Relaxed surfaces of ThNi2P2 (Pnma)

Miller indices refer to the conventional cell with roughly a = 8.2 Å, b = 3.9 Å, c = 9.8 Å. A slab's termination, or an adsorbate's site, needn't be the most stable one. Unless it was free, the lattice is the bulk crystal's, which may come from another functional.

A (201) slab (16 Ni, 16 P and 8 Th atoms), relaxed in RPBE with the first 15 atoms held:
40
Lattice="3.9422 0 0 0 21.4113 0 0 0 23.1413" pbc="T T F"
Ni 2.957 14.522 10.059
Th 2.957 20.503 10.272
Ni 2.957 2.161 10.42
P 2.957 4.442 10.46
P 0.986 1.308 11.276
Ni 0.986 3.589 11.316
Th 0.986 6.658 11.464
Ni 0.986 12.64 11.677
P 0.986 18.831 11.852
Ni 2.957 9.224 11.976
P 0.986 10.432 11.952
Th 0.986 15.923 12.08
P 2.957 13.625 12.196
Ni 0.986 20.995 12.681
Ni 2.957 18.524 12.922
P 0.986 6.113 7.762
P 2.957 1.313 8.146
P 0.986 19.471 8.122
Ni 2.957 18.407 8.28
Ni 0.986 0.253 8.365
Th 0.986 3.381 8.422
Ni 2.957 6.161 8.895
Ni 0.986 7.966 8.869
P 0.986 13.551 9.524
P 2.957 8.412 9.771
P 2.957 16.713 9.756
Ni 0.986 17.874 9.774
Th 2.957 11.354 9.888
Th 2.957 2.309 13.268
Ni 2.957 5.55 13.533
P 0.986 4.44 13.562
Ni 0.986 8.833 13.559
P 2.957 7.772 13.761
P 2.957 20.867 13.938
Th 2.957 11.417 14.002
Ni 2.957 14.375 14.362
P 2.957 16.802 14.617
Ni 0.986 15.814 14.889
Th 0.986 18.925 14.873
P 0.986 13.48 14.956

A (201) slab (16 Ni, 16 P and 8 Th atoms), relaxed in RPBE with the first 22 atoms held:
40
Lattice="3.9422 0 0 0 21.4113 0 0 0 23.1413" pbc="T T F"
P 0.986 6.113 6.512
P 2.957 1.313 6.896
P 0.986 19.471 6.872
Ni 2.957 18.407 7.03
Ni 0.986 0.253 7.115
Th 0.986 3.381 7.172
Ni 2.957 6.161 7.645
Ni 0.986 7.966 7.619
P 0.986 13.551 8.274
P 2.957 8.412 8.521
P 2.957 16.713 8.506
Ni 0.986 17.874 8.524
Th 2.957 11.354 8.638
Ni 2.957 14.522 8.809
Th 2.957 20.503 9.022
Ni 2.957 2.161 9.17
P 2.957 4.442 9.21
P 0.986 1.308 10.026
Ni 0.986 3.589 10.066
Th 0.986 6.658 10.214
Ni 0.986 12.64 10.427
P 0.986 18.831 10.602
Ni 2.957 9.191 10.661
P 0.986 10.382 10.705
Th 0.986 15.681 10.744
P 2.957 13.532 10.957
Ni 2.957 17.826 11.011
Ni 0.986 21.07 11.532
Th 2.957 2.323 12.04
P 0.986 4.461 12.31
Ni 2.957 5.565 12.305
Ni 0.986 8.817 12.306
P 2.957 7.782 12.513
Th 2.957 11.317 12.765
P 2.957 20.959 12.767
Ni 2.957 14.26 13.135
P 2.957 16.683 13.101
Th 0.986 18.833 13.34
Ni 0.986 15.723 13.566
P 0.986 13.385 13.713

A (201) slab (16 Ni, 16 P and 8 Th atoms), relaxed in RPBE with the first 23 atoms held:
40
Lattice="3.9422 0 0 0 21.4113 0 0 0 23.1413" pbc="T T F"
P 0.986 13.48 6.935
Ni 0.986 15.814 7.002
Th 0.986 18.925 7.018
P 2.957 16.802 7.274
Ni 2.957 14.375 7.529
Th 2.957 11.417 7.889
P 2.957 20.867 7.953
P 2.957 7.772 8.131
P 0.986 4.44 8.329
Ni 0.986 8.833 8.333
Ni 2.957 5.55 8.358
Th 2.957 2.309 8.624
Ni 2.957 18.524 8.969
Ni 0.986 20.995 9.21
P 2.957 13.625 9.695
Th 0.986 15.923 9.812
Ni 2.957 9.224 9.915
P 0.986 10.432 9.939
P 0.986 18.831 10.04
Ni 0.986 12.64 10.214
Th 0.986 6.658 10.427
P 0.986 1.308 10.615
Ni 0.986 3.589 10.576
P 2.957 4.542 11.405
Ni 2.957 2.182 11.52
Th 2.957 20.497 11.614
Ni 2.957 14.466 11.921
Th 2.957 11.332 12.016
P 2.957 8.416 12.12
P 2.957 16.682 12.137
Ni 0.986 17.859 12.114
P 0.986 13.508 12.393
Ni 2.957 6.196 13.018
Ni 0.986 7.992 13.032
Ni 0.986 0.249 13.526
Th 0.986 3.391 13.458
Ni 2.957 18.395 13.602
P 2.957 1.317 13.758
P 0.986 19.465 13.756
P 0.986 6.129 14.133

A (201) slab with H added as an adsorbate (1 H, 32 Ni, 32 P and 16 Th atoms), relaxed in RPBE with the first 44 atoms held:
81
Lattice="7.8843 0 0 0 21.4113 0 0 0 23.1413" pbc="T T F"
P 0.986 6.113 6.512
P 4.928 6.113 6.512
P 2.957 1.313 6.896
P 6.899 1.313 6.896
P 0.986 19.471 6.872
P 4.928 19.471 6.872
Ni 2.957 18.407 7.03
Ni 6.899 18.407 7.03
Ni 0.986 0.253 7.115
Ni 4.928 0.253 7.115
Th 0.986 3.381 7.172
Th 4.928 3.381 7.172
Ni 2.957 6.161 7.645
Ni 6.899 6.161 7.645
Ni 0.986 7.966 7.619
Ni 4.928 7.966 7.619
P 0.986 13.551 8.274
P 4.928 13.551 8.274
P 2.957 8.412 8.521
P 6.899 8.412 8.521
P 2.957 16.713 8.506
P 6.899 16.713 8.506
Ni 0.986 17.874 8.524
Ni 4.928 17.874 8.524
Th 2.957 11.354 8.638
Th 6.899 11.354 8.638
Ni 2.957 14.522 8.809
Ni 6.899 14.522 8.809
Th 2.957 20.503 9.022
Th 6.899 20.503 9.022
Ni 2.957 2.161 9.17
Ni 6.899 2.161 9.17
P 2.957 4.442 9.21
P 6.899 4.442 9.21
P 0.986 1.308 10.026
P 4.928 1.308 10.026
Ni 0.986 3.589 10.066
Ni 4.928 3.589 10.066
Th 0.986 6.658 10.214
Th 4.928 6.658 10.214
Ni 0.986 12.64 10.427
Ni 4.928 12.64 10.427
P 0.986 18.831 10.602
P 4.928 18.831 10.602
P 0.986 10.369 10.637
Ni 2.943 9.186 10.673
Ni 6.912 9.186 10.673
P 4.928 10.383 10.738
Th 0.986 15.681 10.738
Th 4.928 15.682 10.738
P 2.957 13.533 10.957
P 6.898 13.533 10.957
Ni 2.957 17.827 11.008
Ni 6.899 17.827 11.008
Ni 0.986 21.066 11.529
Ni 4.928 21.067 11.53
Th 2.956 2.301 12.048
Th 6.9 2.301 12.048
Ni 2.958 5.51 12.24
Ni 6.897 5.51 12.24
P 0.986 4.43 12.309
P 4.928 4.426 12.315
Ni 4.928 8.766 12.282
P 2.946 7.711 12.436
P 6.909 7.711 12.436
Ni 0.986 8.879 12.4
Th 2.905 11.307 12.772
Th 6.951 11.307 12.772
P 2.957 20.945 12.768
P 6.899 20.945 12.768
Ni 2.959 14.267 13.13
Ni 6.897 14.267 13.13
P 2.958 16.691 13.097
P 6.898 16.691 13.097
Th 0.986 18.833 13.343
Th 4.928 18.833 13.341
H 0.986 10.063 13.596
Ni 0.986 15.734 13.558
Ni 4.928 15.729 13.562
P 0.986 13.421 13.713
P 4.928 13.398 13.691

A (201) slab with H added as an adsorbate (1 H, 32 Ni, 32 P and 16 Th atoms), relaxed in RPBE with the first 46 atoms held:
81
Lattice="7.8843 0 0 0 21.4113 0 0 0 23.1413" pbc="T T F"
P 0.986 13.48 6.935
P 4.928 13.48 6.935
Ni 0.986 15.814 7.002
Ni 4.928 15.814 7.002
Th 0.986 18.925 7.018
Th 4.928 18.925 7.018
P 2.957 16.802 7.274
P 6.899 16.802 7.274
Ni 2.957 14.375 7.529
Ni 6.899 14.375 7.529
Th 2.957 11.417 7.889
Th 6.899 11.417 7.889
P 2.957 20.867 7.953
P 6.899 20.867 7.953
P 2.957 7.772 8.131
P 6.899 7.772 8.131
P 0.986 4.44 8.329
P 4.928 4.44 8.329
Ni 0.986 8.833 8.333
Ni 4.928 8.833 8.333
Ni 2.957 5.55 8.358
Ni 6.899 5.55 8.358
Th 2.957 2.309 8.624
Th 6.899 2.309 8.624
Ni 2.957 18.524 8.969
Ni 6.899 18.524 8.969
Ni 0.986 20.995 9.21
Ni 4.928 20.995 9.21
P 2.957 13.625 9.695
P 6.899 13.625 9.695
Th 0.986 15.923 9.812
Th 4.928 15.923 9.812
Ni 2.957 9.224 9.915
Ni 6.899 9.224 9.915
P 0.986 10.432 9.939
P 4.928 10.432 9.939
P 0.986 18.831 10.04
P 4.928 18.831 10.04
Ni 0.986 12.64 10.214
Ni 4.928 12.64 10.214
Th 0.986 6.658 10.427
Th 4.928 6.658 10.427
P 0.986 1.308 10.615
P 4.928 1.308 10.615
Ni 0.986 3.589 10.576
Ni 4.928 3.589 10.576
P 2.969 4.524 11.347
P 6.887 4.524 11.347
Ni 2.943 2.193 11.517
Ni 6.912 2.193 11.517
Th 2.959 20.511 11.595
Th 6.896 20.511 11.595
Ni 2.971 14.495 11.912
Ni 6.883 14.495 11.913
P 3.016 8.379 12.104
P 6.84 8.378 12.104
Th 2.911 11.333 12.059
Th 6.944 11.333 12.059
Ni 0.985 17.885 12.121
Ni 4.928 17.882 12.122
P 2.956 16.709 12.158
P 6.899 16.709 12.158
P 0.985 13.577 12.35
P 4.927 13.515 12.382
Ni 3.06 6.101 12.951
Ni 6.796 6.101 12.951
Ni 0.986 8.749 12.961
Ni 4.928 7.957 13.079
H 0.986 10.4 13.168
Ni 0.985 0.336 13.453
Ni 4.928 0.318 13.456
Th 4.927 3.398 13.456
Th 0.986 3.572 13.45
P 0.985 6.607 13.593
Ni 2.955 18.452 13.598
Ni 6.9 18.452 13.597
P 0.985 19.542 13.735
P 4.928 19.529 13.74
P 2.925 1.394 13.757
P 6.93 1.394 13.757
P 4.928 6.101 14.203

A (201) slab with CO added as an adsorbate (1 C, 32 Ni, 1 O, 32 P and 16 Th atoms), relaxed in RPBE with the first 44 atoms held:
82
Lattice="7.8843 0 0 0 21.4113 0 0 0 23.1413" pbc="T T F"
P 0.986 6.113 6.512
P 4.928 6.113 6.512
P 2.957 1.313 6.896
P 6.899 1.313 6.896
P 0.986 19.471 6.872
P 4.928 19.471 6.872
Ni 2.957 18.407 7.03
Ni 6.899 18.407 7.03
Ni 0.986 0.253 7.115
Ni 4.928 0.253 7.115
Th 0.986 3.381 7.172
Th 4.928 3.381 7.172
Ni 2.957 6.161 7.645
Ni 6.899 6.161 7.645
Ni 0.986 7.966 7.619
Ni 4.928 7.966 7.619
P 0.986 13.551 8.274
P 4.928 13.551 8.274
P 2.957 8.412 8.521
P 6.899 8.412 8.521
P 2.957 16.713 8.506
P 6.899 16.713 8.506
Ni 0.986 17.874 8.524
Ni 4.928 17.874 8.524
Th 2.957 11.354 8.638
Th 6.899 11.354 8.638
Ni 2.957 14.522 8.809
Ni 6.899 14.522 8.809
Th 2.957 20.503 9.022
Th 6.899 20.503 9.022
Ni 2.957 2.161 9.17
Ni 6.899 2.161 9.17
P 2.957 4.442 9.21
P 6.899 4.442 9.21
P 0.986 1.308 10.026
P 4.928 1.308 10.026
Ni 0.986 3.589 10.066
Ni 4.928 3.589 10.066
Th 0.986 6.658 10.214
Th 4.928 6.658 10.214
Ni 0.986 12.64 10.427
Ni 4.928 12.64 10.427
P 0.986 18.831 10.602
P 4.928 18.831 10.602
Ni 2.921 9.186 10.702
Ni 6.935 9.186 10.702
P 0.986 10.386 10.699
Th 0.986 15.688 10.745
Th 4.928 15.687 10.745
P 4.928 10.381 10.75
P 2.956 13.546 10.953
P 6.9 13.546 10.953
Ni 2.957 17.833 11.016
Ni 6.899 17.833 11.016
Ni 0.986 21.064 11.527
Ni 4.928 21.066 11.528
Th 2.956 2.283 12.053
Th 6.899 2.283 12.053
Ni 2.956 5.465 12.193
Ni 6.9 5.465 12.193
P 0.986 4.404 12.312
P 4.928 4.401 12.32
Ni 4.928 8.756 12.269
P 2.971 7.65 12.401
P 6.884 7.65 12.401
Ni 0.986 8.872 12.566
Th 2.946 11.376 12.771
Th 6.909 11.376 12.771
P 2.956 20.933 12.769
P 6.899 20.933 12.769
Ni 2.954 14.288 13.135
Ni 6.901 14.288 13.135
P 2.957 16.697 13.099
P 6.898 16.697 13.099
Th 0.986 18.836 13.349
Th 4.928 18.835 13.347
Ni 0.986 15.746 13.572
Ni 4.928 15.74 13.568
P 0.986 13.436 13.74
P 4.928 13.415 13.729
C 0.986 9.446 14.236
O 0.986 9.495 15.414
